Relaxed structures from a DFT study of these cases:
- a Ge dangling bond (backed by two Ge and one Si) with added H near the interface of SiO2 on relaxed Si0.25Ge0.75(001)
- a Ge dangling bond (backed by two Ge and one Si) near the interface of SiO2 on relaxed Si0.25Ge0.75(001)

They can include metastable forms and reference structures, such as a clean host or a free molecule. Learned potentials proposed many of the starting structures, and made any amorphous part.

A periodic cell (Ge70H4O72Si66), relaxed in r2SCAN:
212
Lattice="11.2212 0 0 0 11.2212 0 0.0683 0.5976 30.4881" pbc="T T T"
O 10.525 5.545 0.041
Si 4.982 10.616 0.019
O 11.107 0.364 0.321
Ge 1.615 7.432 0.421
Ge 6.611 1.165 0.517
Si 6.705 6.302 0.502
O 6.314 7.883 0.519
O 3.48 11.076 0.504
Si 4.768 4.799 0.621
Si 0.944 1.516 0.823
Si 10.057 10.412 0.797
Si 9.613 4.472 0.855
Si 5.561 8.845 1.634
Ge 2.895 5.853 1.799
Si 2.692 0.391 1.875
Ge 5.626 2.965 1.915
Ge 0.073 8.679 1.921
Ge 8.333 0.247 2.017
Ge 11.04 3.078 2.111
Ge 8.263 5.797 2.215
Ge 4.238 7.381 3.199
Ge 4.124 1.657 3.333
Ge 1.44 4.47 3.305
Ge 6.98 9.927 3.307
Ge 1.509 10.052 3.335
Ge 9.806 7.311 3.356
Ge 9.679 1.653 3.511
Ge 6.974 4.271 3.536
Ge 5.553 0.169 4.703
Si 2.788 3.067 4.747
Ge 5.527 5.839 4.722
Ge 11.207 5.842 4.739
Si 2.865 8.663 4.736
Ge 11.204 0.183 4.75
Si 8.417 8.657 4.769
Si 8.393 3.015 4.954
Ge 1.405 1.639 6.122
Si 4.147 4.438 6.135
Ge 7.026 7.217 6.113
Ge 1.428 7.263 6.111
Si 4.197 10.018 6.139
Si 9.8 10.011 6.145
Ge 6.969 1.564 6.183
Si 9.83 4.429 6.178
Ge 2.815 0.197 7.534
Ge 5.556 3.029 7.535
Ge 2.784 5.815 7.547
Ge 5.602 8.636 7.523
Ge 11.206 8.637 7.542
Ge 8.425 0.168 7.561
Ge 11.216 3.025 7.553
Ge 8.426 5.81 7.554
Ge 4.18 1.622 8.992
Ge 9.815 1.606 8.979
Ge 1.412 4.393 8.992
Ge 7.027 4.376 8.974
Ge 4.196 7.231 8.961
Ge 9.803 7.23 8.993
Ge 1.422 10.006 8.985
Ge 7.025 9.989 8.986
Si 2.82 3.026 10.39
Si 8.444 2.998 10.371
Ge 5.584 5.786 10.368
Ge 11.19 5.77 10.394
Si 2.83 8.616 10.379
Si 8.408 8.62 10.384
Ge 5.612 11.413 10.392
Ge 11.22 11.405 10.405
Si 4.217 9.987 11.747
Si 9.788 9.985 11.735
Ge 1.446 1.633 11.79
Ge 7.065 1.623 11.786
Si 9.801 4.348 11.77
Si 4.194 4.391 11.762
Ge 1.434 7.18 11.753
Ge 7.009 7.205 11.761
Ge 8.402 5.739 13.136
Ge 11.165 8.566 13.085
Ge 2.89 11.407 13.148
Ge 11.226 3.025 13.213
Ge 5.637 3.074 13.161
Ge 2.81 5.734 13.204
Ge 5.568 8.59 13.182
Ge 8.468 11.383 13.184
Ge 1.383 9.973 14.419
Ge 9.824 7.094 14.542
Ge 4.33 1.617 14.583
Ge 9.837 1.611 14.637
Ge 4.136 7.195 14.639
Ge 7.074 9.924 14.577
Ge 1.44 4.347 14.73
Ge 6.989 4.471 14.687
Si 8.5 8.523 15.928
Si 2.657 8.604 15.914
Si 8.422 3.025 15.991
Ge 0.081 11.357 15.965
Ge 5.753 11.37 15.999
Si 2.876 2.875 16.06
Ge 11.228 5.82 16.129
Ge 5.562 5.925 16.159
Ge 3.769 10.37 17.038
Si 10.307 9.505 17.096
Si 2.04 0.86 17.153
Si 0.83 7.83 17.248
Si 7.229 1.539 17.346
Si 4.275 4.286 17.4
Ge 9.9 4.209 17.495
Si 7.075 7.379 17.452
H 10.929 3.164 17.956
O 8.445 0.894 18.285
O 7.749 6.267 18.425
O 3.324 5.058 18.54
O 6.527 8.552 18.481
H 3.982 10.001 18.504
Si 5.564 2.647 18.554
O 9.891 9.91 18.642
O 1.875 0.797 18.817
O 1.022 7.696 18.896
O 4.377 1.598 19.001
Si 8.892 5.487 19.261
Si 9.041 11.073 19.376
O 0.917 5.213 19.676
Si 2.947 1.571 19.759
Si 2.403 4.609 19.797
O 9.961 6.589 19.81
O 2.294 3.027 19.9
O 6.261 3.143 19.931
Si 0.345 6.7 19.98
Si 6.698 9.16 19.977
O 7.74 10.389 20.065
O 10.04 0.585 20.446
O 5.252 9.682 20.521
O 8.177 4.797 20.556
Si 6.728 4.224 21.016
O 5.61 5.393 21.047
O 7.203 8.006 21.019
O 3.219 0.976 21.224
O 3.004 5.111 21.2
O 4.02 7.484 21.273
O 0.716 7.175 21.476
Si 4.262 5.952 21.721
Si 4.465 8.961 21.751
Si 10.612 11.428 21.927
O 10.091 9.915 22.142
O 3.16 9.784 22.205
O 0.996 11.414 22.228
O 6.809 3.442 22.418
Si 2.609 11.3 22.414
Si 6.989 7.971 22.629
O 5.58 8.748 22.939
O 9.935 1.208 22.99
Si 0.565 6.903 23.058
O 6.959 6.447 23.157
O 4.284 5.806 23.332
O 11.084 5.479 23.351
O 8.195 8.664 23.412
Si 9.72 9.132 23.495
O 10.809 7.986 23.731
O 1.992 6.984 23.797
O 3.19 0.543 23.858
Si 6.6 3.004 23.956
O 5.237 2.179 24.204
O 9.848 3.457 24.247
Si 9.372 1.939 24.311
O 7.761 1.952 24.35
Si 3.248 6.257 24.495
Si 10.189 4.971 24.598
Si 7.244 5.899 24.662
O 6.656 4.39 24.818
O 8.849 5.846 24.83
O 9.769 10.097 24.754
Si 4.111 1.3 24.967
O 2.796 4.94 25.302
O 3.968 7.302 25.49
O 9.908 1.249 25.677
O 3.135 2.355 25.699
O 6.582 6.962 25.705
O 11.047 5.033 25.959
Si 10.296 10.933 25.991
O 4.752 11.542 26.121
O 0.683 10.791 26.161
Si 3.211 3.812 26.371
Si 5.242 7.515 26.467
O 5.245 9.073 26.929
O 4.677 4.101 26.981
O 9.598 10.335 27.326
Si 4.529 10.476 27.357
Si 10.77 4.986 27.542
O 2.919 10.32 27.486
O 2.225 3.833 27.629
Si 1.464 10.985 27.573
O 9.229 5.401 27.834
O 5.097 6.589 27.79
O 1.452 1.335 27.907
O 11 3.486 28.143
Si 5.266 5.017 28.168
O 0.542 6.079 28.222
O 6.808 4.529 28.294
Si 1.247 2.841 28.423
Si 10.266 9.756 28.681
O 0.611 10.208 28.709
O 10.281 8.149 28.814
O 5.044 10.915 28.863
Si 8.099 5.221 28.966
Si 0.123 7.071 29.44
O 4.503 4.825 29.584
O 7.568 6.64 29.569
H 7.294 2.234 29.691
O 9.46 10.404 29.917
O 1.6 2.88 29.992
O 8.717 4.349 30.202
H 2.693 9.041 30.359
